Relaxed structures: P63/mmc Ru(0001) on Pm-3n V3Sb(111)

7 cells of Ru(0001) on 1 of V3Sb(111), with [5-4-10] along [10-1]; the film is strained by −3.0% and −3.0% in the plane and +1.5% along its normal. The learned potential PET-MAD placed the film on the substrate, for up to three pairs of terminations. DFT then relaxed up to 6 Å on each side of the interface, with the rest of the substrate held and the rest of the film rigid, and the same atoms of each slab alone.

The interface (42 Ru, 9 Sb and 27 V atoms), relaxed in r2SCAN+rVV10:
78
Lattice="6.9276 0 0 -3.4638 5.9995 0 0 0 38.4" pbc="T T F"
Sb 3.454 5.998 6.962
V 4.262 0.619 7.883
V 1.866 1.989 7.881
V 4.249 3.381 7.88
Sb -0.005 3.997 8.324
V 1.748 0.09 9.118
V 5.974 1.474 9.123
V 2.664 4.438 9.119
Sb 3.462 1.999 10.014
V 0.851 2.523 10.543
V -1.708 3.999 10.544
V 0.851 5.478 10.542
Sb 3.463 5.999 11.252
V 2.587 0.468 12.004
V 5.228 2.006 12.001
V 2.577 3.525 12.004
Sb 0 4 12.674
V 5.196 0 13.381
V 0.866 1.5 13.381
V -2.598 4.5 13.381
Sb 3.465 1.999 14.094
V -0.883 2.461 14.754
V 1.775 4.002 14.752
V -0.887 5.533 14.752
Sb 0.002 0 15.495
V 4.353 0.517 16.23
V 1.739 1.972 16.231
V 4.307 3.51 16.23
Sb 0.003 3.999 16.733
V -0.793 1.457 17.723
V 2.603 4.579 17.723
V -1.801 5.96 17.725
Sb 3.468 2 18.339
V 0.916 2.683 18.847
V -1.591 3.87 18.847
V 0.688 5.448 18.846
Ru -0.002 0.003 19.759
Ru -0.494 2.512 20.745
Ru 1.536 4.324 20.747
Ru -1.046 5.181 20.741
Ru 4.515 0.902 20.776
Ru 1.984 1.646 20.776
Ru 3.891 3.468 20.773
Ru 3.464 2.007 22.917
Ru 0.989 2.855 22.867
Ru -1.492 3.726 22.865
Ru 2.979 4.609 22.948
Ru 0.5 5.441 22.867
Ru 1.453 0.291 22.95
Ru 5.957 1.126 22.95
Ru -0.002 0.008 25.069
Ru 4.452 0.865 25.066
Ru 1.977 1.722 25.068
Ru -0.5 2.587 25.063
Ru 3.957 3.437 25.067
Ru 1.478 4.287 25.062
Ru -0.983 5.149 25.061
Ru 1.484 0.295 27.231
Ru 5.938 1.153 27.231
Ru 3.463 2.01 27.231
Ru 0.989 2.867 27.231
Ru -1.485 3.724 27.231
Ru 2.969 4.581 27.231
Ru 0.494 5.438 27.231
Ru 0.001 0.009 29.403
Ru 4.455 0.866 29.403
Ru 1.98 1.723 29.403
Ru -0.494 2.581 29.403
Ru 3.96 3.438 29.403
Ru 1.486 4.295 29.403
Ru -0.989 5.152 29.403
Ru 1.486 0.297 31.496
Ru 5.939 1.154 31.496
Ru 3.465 2.011 31.496
Ru 0.991 2.868 31.496
Ru -1.483 3.725 31.496
Ru 2.97 4.582 31.496
Ru 0.496 5.439 31.496

The slab of Pm-3n V3Sb(111) alone (9 Sb and 27 V atoms), relaxed in r2SCAN+rVV10:
36
Lattice="6.9276 0 0 -3.4638 5.9995 0 0 0 25.6" pbc="T T F"
Sb 3.454 5.998 6.859
V 4.262 0.619 7.78
V 1.866 1.989 7.778
V 4.249 3.381 7.777
Sb -0.005 3.997 8.221
V 1.748 0.09 9.015
V 5.974 1.474 9.02
V 2.664 4.438 9.016
Sb 3.462 1.999 9.911
V 0.851 2.523 10.44
V -1.708 3.999 10.441
V 0.851 5.478 10.439
Sb 3.463 5.999 11.149
V 2.587 0.468 11.901
V 5.228 2.006 11.898
V 2.577 3.525 11.901
Sb 0 4 12.571
V 5.196 0 13.278
V 0.866 1.5 13.278
V -2.598 4.5 13.278
Sb 3.464 1.999 13.995
V -0.893 2.453 14.644
V 1.786 3.997 14.643
V -0.89 5.545 14.645
Sb 0.001 0 15.406
V 4.333 0.528 16.169
V 1.757 1.983 16.171
V 4.305 3.488 16.17
Sb 0.002 3.998 16.576
V -0.775 1.568 17.517
V 2.498 4.538 17.517
V -1.715 5.885 17.518
Sb 3.465 1.999 18.413
V 0.861 2.799 18.766
V -1.475 3.86 18.764
V 0.613 5.347 18.764

The strained slab of P63/mmc Ru(0001) alone (42 Ru atoms), relaxed in r2SCAN+rVV10:
42
Lattice="6.9276 0 0 -3.4638 5.9995 0 0 0 24" pbc="T T F"
Ru 0.007 0.01 6.652
Ru 4.46 0.867 6.652
Ru 1.986 1.724 6.652
Ru -0.488 2.581 6.652
Ru 3.965 3.438 6.652
Ru 1.491 4.295 6.652
Ru -0.983 5.152 6.652
Ru 1.492 0.292 8.738
Ru 5.945 1.15 8.738
Ru 3.471 2.007 8.738
Ru 0.997 2.864 8.738
Ru -1.477 3.721 8.738
Ru 2.976 4.578 8.738
Ru 0.502 5.435 8.738
Ru 0.006 0.008 10.891
Ru 4.459 0.865 10.891
Ru 1.985 1.722 10.891
Ru -0.489 2.579 10.891
Ru 3.964 3.436 10.891
Ru 1.49 4.293 10.891
Ru -0.984 5.15 10.891
Ru 1.491 0.293 13.075
Ru 5.944 1.15 13.075
Ru 3.47 2.007 13.075
Ru 0.996 2.864 13.075
Ru -1.478 3.721 13.075
Ru 2.975 4.579 13.075
Ru 0.501 5.436 13.075
Ru 0.008 0.007 15.247
Ru 4.461 0.864 15.247
Ru 1.987 1.721 15.247
Ru -0.487 2.578 15.247
Ru 3.966 3.435 15.247
Ru 1.492 4.292 15.247
Ru -0.982 5.149 15.247
Ru 1.492 0.295 17.34
Ru 5.946 1.152 17.34
Ru 3.472 2.009 17.34
Ru 0.998 2.866 17.34
Ru -1.476 3.723 17.34
Ru 2.977 4.58 17.34
Ru 0.503 5.437 17.34

The interface (42 Ru, 9 Sb and 27 V atoms), relaxed in r2SCAN+rVV10:
78
Lattice="6.9276 0 0 -3.4638 5.9995 0 0 0 38.4" pbc="T T F"
V 4.206 0.641 7.177
V 1.905 2 7.179
V 4.243 3.322 7.173
Sb -0.006 3.992 7.458
V 1.749 0.098 8.361
V 5.965 1.47 8.367
V 2.67 4.428 8.362
Sb 3.462 1.998 9.326
V 0.826 2.525 9.733
V -1.693 4.018 9.73
V 0.86 5.454 9.728
Sb 3.462 5.998 10.493
V 2.578 0.454 11.26
V 5.245 2.005 11.257
V 2.569 3.539 11.259
Sb 0 3.999 11.908
V 5.196 0 12.613
V 0.866 1.5 12.613
V -2.598 4.5 12.613
Sb 3.464 2 13.32
V -0.885 2.486 14.014
V 1.756 3.999 14.019
V -0.877 5.52 14.02
Sb 6.92 0.011 14.716
V 4.322 0.53 15.484
V 1.746 1.998 15.463
V 4.333 3.484 15.476
Sb 0.007 3.988 16.089
V 2.521 4.462 16.715
V -1.646 5.971 16.717
V -0.881 1.557 16.806
Sb 3.425 2.025 17.698
V -1.546 3.961 18.3
V 0.802 5.45 18.346
V 0.814 2.599 18.351
Sb -3.408 5.909 18.606
Ru 5.091 1.989 19.864
Ru 0.109 3.803 20.394
Ru 3.027 0.369 20.495
Ru 2.59 2.946 20.482
Ru 0.58 1.278 20.706
Ru -2.338 4.577 20.663
Ru 2.029 5.502 20.682
Ru 3.591 1.805 22.621
Ru 1.598 0.084 22.711
Ru 6.013 0.956 22.742
Ru 1.101 2.684 22.701
Ru -1.369 3.483 22.725
Ru 3.077 4.343 22.727
Ru 0.565 5.231 22.696
Ru 3.075 0.379 24.849
Ru 5.043 2.079 24.843
Ru 0.601 1.229 24.861
Ru 2.582 2.932 24.851
Ru 0.105 3.8 24.857
Ru -2.367 4.654 24.863
Ru 2.084 5.509 24.866
Ru 1.588 0.083 27.029
Ru 6.041 0.94 27.029
Ru 3.567 1.797 27.029
Ru 1.093 2.654 27.029
Ru -1.381 3.511 27.029
Ru 3.072 4.368 27.029
Ru 0.598 5.225 27.029
Ru 3.073 0.367 29.2
Ru 0.599 1.224 29.2
Ru 5.052 2.081 29.2
Ru 2.578 2.938 29.2
Ru 0.104 3.795 29.2
Ru -2.37 4.652 29.2
Ru 2.083 5.509 29.2
Ru 1.59 0.082 31.293
Ru 6.043 0.939 31.293
Ru 3.569 1.796 31.293
Ru 1.095 2.653 31.293
Ru -1.379 3.51 31.293
Ru 3.074 4.367 31.293
Ru 0.6 5.224 31.293

The slab of Pm-3n V3Sb(111) alone (9 Sb and 27 V atoms), relaxed in r2SCAN+rVV10:
36
Lattice="6.9276 0 0 -3.4638 5.9995 0 0 0 25.6" pbc="T T F"
V 4.206 0.641 6.875
V 1.905 2 6.877
V 4.243 3.322 6.871
Sb -0.006 3.992 7.156
V 1.749 0.098 8.059
V 5.965 1.47 8.065
V 2.67 4.428 8.06
Sb 3.462 1.998 9.024
V 0.826 2.525 9.431
V -1.693 4.018 9.428
V 0.86 5.454 9.425
Sb 3.462 5.998 10.191
V 2.578 0.454 10.957
V 5.245 2.005 10.954
V 2.569 3.539 10.957
Sb 0 3.999 11.606
V 5.196 0 12.311
V 0.866 1.5 12.311
V -2.598 4.5 12.311
Sb 3.464 2 13.018
V -0.897 2.458 13.695
V 1.783 3.993 13.694
V -0.884 5.546 13.695
Sb -3.463 5.999 14.445
V 4.328 0.509 15.172
V 1.743 1.997 15.175
V 4.325 3.492 15.173
Sb 0.001 3.999 15.649
V -0.782 1.583 16.558
V 2.487 4.524 16.558
V -1.699 5.886 16.558
Sb 3.468 1.997 17.36
V 0.831 2.697 17.809
V -1.541 3.936 17.811
V 0.713 5.361 17.816
Sb 3.462 5.999 18.691
